Relaxed point defects in KHf2N3 (P63/mmc)

Each is one defect in a periodic cell, named by the atoms that it adds and removes. Nearby atoms may have rearranged, and its site needn't be the most stable one. Unless it was free, the lattice is the bulk crystal's, which may come from another functional.

One N vacancy (Hf36K18N53, net moment 0.6 μB), relaxed in r2SCAN:
107
Lattice="-9.7713 0 0 4.8857 -8.4622 0 0 0 18.0957" pbc="T T T"
N -3.25 -5.63 0
N 0 -5.641 0
N 3.25 -5.63 0
N -4.886 -2.821 0
N -1.635 -2.832 0
N 1.635 -2.832 0
N -6.501 0 0
N -3.27 0 0
Hf -1.632 -6.583 1.423
Hf 1.632 -6.583 1.423
Hf -4.886 -6.526 1.434
Hf -6.521 -3.765 1.4
Hf -3.251 -3.765 1.4
Hf 0 -3.758 1.423
Hf -8.094 -0.968 1.434
Hf -1.677 -0.968 1.434
Hf -4.886 -0.933 1.4
N -3.273 -7.531 2.353
N 0 -7.52 2.386
N 3.273 -7.531 2.353
N -4.886 -4.699 2.398
N -1.627 -4.702 2.386
N 1.627 -4.702 2.386
N -6.512 -1.882 2.398
N -3.259 -1.882 2.398
N 0 -1.863 2.353
K -1.627 -8.461 4.528
K 1.627 -8.461 4.528
K -3.255 -5.641 4.528
K 0 -5.641 4.527
K 3.255 -5.641 4.528
K -4.886 -2.821 4.511
K -1.628 -2.823 4.528
K 1.628 -2.823 4.528
K 0 0 4.507
N -3.257 -7.522 6.663
N 0 -7.522 6.665
N 3.257 -7.522 6.663
N -4.886 -4.702 6.664
N -1.628 -4.701 6.665
N 1.628 -4.701 6.665
N -6.515 -1.88 6.664
N -3.257 -1.88 6.664
N 0 -1.881 6.663
Hf -4.886 -6.582 7.628
Hf -1.629 -6.582 7.63
Hf 1.629 -6.582 7.63
Hf -6.514 -3.761 7.628
Hf -3.257 -3.761 7.628
Hf 0 -3.761 7.63
Hf -8.143 -0.94 7.628
Hf -4.886 -0.941 7.628
Hf -1.628 -0.94 7.628
N -3.257 -5.642 9.048
N 0 -5.641 9.049
N 3.257 -5.642 9.048
N -4.886 -2.821 9.047
N -1.628 -2.82 9.048
N 1.628 -2.82 9.048
N -6.515 0 9.048
N -3.257 0 9.048
N 0 0 9.048
Hf -3.258 -7.522 10.468
Hf 0 -7.522 10.467
Hf 3.258 -7.522 10.468
Hf -4.886 -4.701 10.466
Hf -1.628 -4.701 10.467
Hf 1.628 -4.701 10.467
Hf -6.514 -1.88 10.466
Hf -3.257 -1.88 10.466
Hf 0 -1.88 10.468
N -4.886 -6.581 11.432
N -1.629 -6.582 11.431
N 1.629 -6.582 11.431
N -6.514 -3.761 11.43
N -3.257 -3.761 11.43
N 0 -3.761 11.431
N -8.142 -0.941 11.432
N -4.886 -0.94 11.43
N -1.629 -0.941 11.432
K -6.514 -5.639 13.568
K -3.258 -5.639 13.568
K 0 -5.641 13.584
K -8.141 -2.822 13.568
K -4.886 -2.821 13.568
K -1.631 -2.822 13.568
K -6.512 -0.002 13.568
K -3.259 -0.002 13.568
K 0 0 13.588
N -4.886 -6.6 15.743
N -1.627 -6.581 15.697
N 1.627 -6.581 15.697
N -6.512 -3.76 15.709
N -3.259 -3.76 15.709
N 0 -3.763 15.697
N -8.158 -0.931 15.743
N -4.886 -0.943 15.709
N -1.613 -0.931 15.743
Hf -3.209 -7.494 16.661
Hf 0 -7.53 16.695
Hf 3.209 -7.494 16.661
Hf -4.886 -4.705 16.673
Hf -1.635 -4.697 16.695
Hf 1.635 -4.697 16.695
Hf -6.517 -1.879 16.673
Hf -3.254 -1.879 16.673
Hf 0 -1.936 16.661
